Relaxed crystal structures

Ba2Ag2Sn (C2/c), relaxed in r2SCAN+rVV10:
{"group": "C2/c", "cell": {"a": 10.825, "b": 6.301, "c": 9.158, "beta": 104.85}, "sites": [["Ba", "8f", 0.149, 0.1466, 0.1504], ["Ag", "8f", 0.1364, 0.3674, 0.4945], ["Sn", "4e", 0, 0.6606, 0.25]]}

Li2Pt2Sn (P-1), relaxed in r2SCAN+rVV10:
{"group": "P-1", "cell": {"a": 4.667, "b": 5.086, "c": 7.367, "alpha": 109.37, "beta": 94.78, "gamma": 109.77}, "sites": [["Li", "2i", 0.0826, 0.3003, 0.0452], ["Li", "2i", 0.1136, 0.0978, 0.3508], ["Pt", "2i", 0.2672, 0.6952, 0.4403], ["Pt", "2i", 0.4917, 0.8727, 0.1412], ["Sn", "2i", 0.3269, 0.5208, 0.7467]]}

Li2Pt2Sn (P-3m1), relaxed in r2SCAN+rVV10:
{"group": "P-3m1", "cell": {"a": 4.521, "c": 5.094}, "sites": [["Sn", "1a", 0, 0, 0], ["Pt", "2d", "1/3", "2/3", 0.1108], ["Li", "2d", "1/3", "2/3", 0.6137]]}

Ba2Rh2Sn (C2/c), relaxed in r2SCAN+rVV10:
{"group": "C2/c", "cell": {"a": 10.374, "b": 6.335, "c": 8.138, "beta": 102.37}, "sites": [["Ba", "8f", 0.1447, 0.1334, 0.1435], ["Rh", "8f", 0.1389, 0.3605, 0.5017], ["Sn", "4e", 0, 0.6051, 0.25]]}

Ba2Rh2Sn (Immm), relaxed in r2SCAN+rVV10:
{"group": "Immm", "cell": {"a": 4.33, "b": 5.979, "c": 10.149}, "sites": [["Ba", "4i", 0, 0, 0.302], ["Rh", "4g", 0, 0.2674, 0], ["Sn", "2b", 0, 0.5, 0.5]]}

Mg2Ni2Sn (Immm), relaxed in r2SCAN+rVV10:
{"group": "Immm", "cell": {"a": 4.118, "b": 5.191, "c": 7.663}, "sites": [["Mg", "4i", 0, 0, 0.3044], ["Ni", "4g", 0, 0.2727, 0], ["Sn", "2b", 0, 0.5, 0.5]]}

Mg2Ni2Sn (P-3m1), relaxed in r2SCAN+rVV10:
{"group": "P-3m1", "cell": {"a": 4.264, "c": 5.341}, "sites": [["Sn", "1a", 0, 0, 0], ["Ni", "2d", "1/3", "2/3", 0.1301], ["Mg", "2d", "1/3", "2/3", 0.6456]]}

Ba2Pd2Sn (Immm), relaxed in r2SCAN+rVV10:
{"group": "Immm", "cell": {"a": 4.677, "b": 5.955, "c": 9.889}, "sites": [["Ba", "4i", 0, 0, 0.2995], ["Pd", "4g", 0, 0.2553, 0], ["Sn", "2b", 0, 0.5, 0.5]]}
